Relaxed structures: R-3m HgIn(01-12) on P63/mmc Ti3Al(10-10)

3 cells of HgIn(01-12) on 2 of Ti3Al(10-10), with [01-1-1] along [0001]; the film is strained by +4.3% and −4.0% in the plane and +0.4% along its normal. The learned potential PET-MAD placed the film on the substrate, for up to three pairs of terminations. DFT then relaxed up to 6 Å on each side of the interface, with the rest of the substrate held and the rest of the film rigid, and the same atoms of each slab alone.

The interface (12 Al, 15 Hg, 15 In and 36 Ti atoms), relaxed in r2SCAN+rVV10:
78
Lattice="4.6238 0 0 0 11.4809 0 0 0 40.32" pbc="T T F"
Ti 3.464 1.369 6.749
Ti 3.464 4.375 6.747
Ti 3.464 7.109 6.749
Ti 3.464 10.115 6.747
Al 1.153 2.872 7.407
Al 1.153 8.613 7.407
Ti 1.155 0.002 7.532
Ti 1.155 5.742 7.532
Ti 3.466 2.871 9.048
Ti 3.466 8.611 9.048
Al 3.465 0.002 9.141
Al 3.465 5.742 9.141
Ti 1.155 1.414 9.905
Ti 1.153 4.33 9.906
Ti 1.155 7.154 9.905
Ti 1.153 10.07 9.906
Ti 3.468 1.405 11.603
Ti 3.468 4.335 11.603
Ti 3.468 7.146 11.603
Ti 3.468 10.076 11.603
Al 1.156 0 12.415
Ti 1.156 2.87 12.449
Al 1.156 5.741 12.415
Ti 1.156 8.611 12.449
Ti 3.468 0 14.037
Ti 3.468 5.741 14.037
Al 3.468 2.87 14.072
Al 3.468 8.611 14.072
Ti 1.156 1.465 14.883
Ti 1.156 4.276 14.883
Ti 1.156 7.205 14.883
Ti 1.156 10.016 14.883
Ti 3.467 7.201 16.528
Ti 3.466 10.028 16.547
Ti 3.465 1.47 16.603
Ti 3.464 4.262 16.591
Al 1.153 2.869 17.427
Al 1.154 8.606 17.364
Ti 1.152 5.758 17.458
Ti 1.154 11.46 17.483
Ti 3.466 8.607 18.862
Ti 3.464 2.891 19.033
Al 3.466 5.781 18.974
Al 3.464 11.447 19.043
Ti 1.15 9.969 19.832
Ti 1.149 1.439 19.873
Ti 1.153 4.325 19.861
Ti 1.154 7.225 19.862
In 3.419 8.752 21.6
In 3.456 1.258 21.692
In 3.448 5.056 21.666
Hg 1.141 3.075 22.372
Hg 1.156 11.011 22.392
Hg 1.121 6.689 22.59
Hg 4.079 9.384 24.39
Hg 4.058 1.616 24.749
Hg 4.049 5.533 24.873
In 1.794 3.597 25.093
In 1.841 7.658 25.161
In 1.77 11.193 25.191
In 0.578 1.365 27.76
Hg 2.89 3.278 27.76
In 0.578 5.192 27.76
Hg 2.89 7.105 27.76
In 0.578 9.019 27.76
Hg 2.89 10.932 27.76
In 4.071 3.269 30.489
In 4.071 7.096 30.489
In 4.071 10.922 30.489
Hg 1.733 1.354 30.615
Hg 1.733 5.181 30.615
Hg 1.733 9.008 30.615
In 3.475 1.387 33.184
In 3.475 5.213 33.184
In 3.475 9.04 33.184
Hg 1.163 3.299 33.584
Hg 1.163 7.125 33.584
Hg 1.163 10.953 33.584

The strained slab of R-3m HgIn(01-12) alone (15 Hg and 15 In atoms), relaxed in r2SCAN+rVV10:
30
Lattice="4.6238 0 0 0 11.4809 0 0 0 25.6" pbc="T T F"
Hg 0.303 2.968 7.078
Hg 0.303 6.795 7.073
Hg 0.303 10.622 7.07
In 2.619 1.054 7.386
In 2.619 4.881 7.388
In 2.619 8.708 7.381
Hg 4.189 1.171 10.002
Hg 4.189 4.999 10.003
Hg 4.189 8.825 9.998
In 1.843 3.081 10.075
In 1.844 6.91 10.073
In 1.843 10.734 10.072
In 0.648 1.13 12.828
Hg 2.96 3.044 12.828
In 0.648 4.957 12.828
Hg 2.96 6.871 12.828
In 0.648 8.784 12.828
Hg 2.96 10.698 12.828
In 4.142 3.034 15.557
In 4.142 6.861 15.557
In 4.142 10.688 15.557
Hg 1.803 1.119 15.683
Hg 1.803 4.946 15.683
Hg 1.803 8.773 15.683
In 3.546 1.152 18.251
In 3.546 4.979 18.251
In 3.546 8.806 18.251
Hg 1.233 3.064 18.652
Hg 1.233 6.891 18.652
Hg 1.233 10.718 18.652

The interface (12 Al, 15 Hg, 15 In and 36 Ti atoms), relaxed in r2SCAN+rVV10:
78
Lattice="4.6238 0 0 0 11.4809 0 0 0 40.32" pbc="T T F"
Ti 3.467 0.005 6.646
Ti 3.467 5.745 6.646
Al 3.466 2.874 6.685
Al 3.466 8.614 6.685
Ti 1.154 1.465 7.5
Ti 1.161 4.28 7.5
Ti 1.154 7.205 7.5
Ti 1.161 10.021 7.5
Ti 3.465 1.438 9.136
Ti 3.468 4.302 9.137
Ti 3.465 7.179 9.136
Ti 3.468 10.043 9.137
Ti 1.156 0.003 9.994
Al 1.152 2.872 9.969
Ti 1.156 5.743 9.994
Al 1.152 8.612 9.969
Al 3.468 0 11.614
Ti 3.468 2.87 11.579
Al 3.468 5.741 11.614
Ti 3.468 8.611 11.579
Ti 1.156 1.405 12.425
Ti 1.156 4.335 12.425
Ti 1.156 7.146 12.425
Ti 1.156 10.076 12.425
Ti 3.468 1.405 14.117
Ti 3.468 4.335 14.117
Ti 3.468 7.146 14.117
Ti 3.468 10.076 14.117
Al 1.156 0 14.928
Al 1.156 5.741 14.928
Ti 1.156 2.87 14.963
Ti 1.156 8.611 14.963
Ti 3.468 5.741 16.479
Al 3.468 2.85 16.591
Al 3.467 8.618 16.588
Ti 3.469 11.472 16.573
Ti 1.154 4.315 17.396
Ti 1.152 7.166 17.401
Ti 1.156 10.003 17.447
Ti 1.158 1.472 17.456
Ti 3.467 4.315 18.945
Ti 3.461 7.136 18.949
Ti 3.469 10.023 19.113
Ti 3.467 1.42 19.151
Al 1.146 2.917 19.845
Al 1.154 8.561 19.839
Ti 1.161 5.731 20.029
Ti 1.155 11.471 19.995
In 3.424 4.02 21.68
In 3.458 7.624 21.714
In 3.459 11.384 21.832
Hg 1.149 1.711 22.324
Hg 1.159 9.644 22.43
Hg 1.134 5.9 22.812
Hg 4.021 3.199 24.374
Hg 3.871 7.029 24.868
Hg 3.932 10.981 24.869
In 1.689 1.43 25.177
In 1.593 8.92 25.184
In 1.771 4.796 25.337
Hg 2.662 1.704 27.871
In 0.35 3.618 27.871
Hg 2.662 5.531 27.871
In 0.35 7.444 27.871
Hg 2.662 9.358 27.871
In 0.35 11.271 27.871
In 3.844 1.694 30.6
In 3.844 5.521 30.6
In 3.844 9.348 30.6
Hg 1.505 3.606 30.727
Hg 1.505 7.433 30.727
Hg 1.505 11.26 30.727
In 3.248 3.639 33.295
In 3.248 7.466 33.295
In 3.248 11.293 33.295
Hg 0.935 1.724 33.695
Hg 0.935 5.551 33.695
Hg 0.935 9.378 33.695
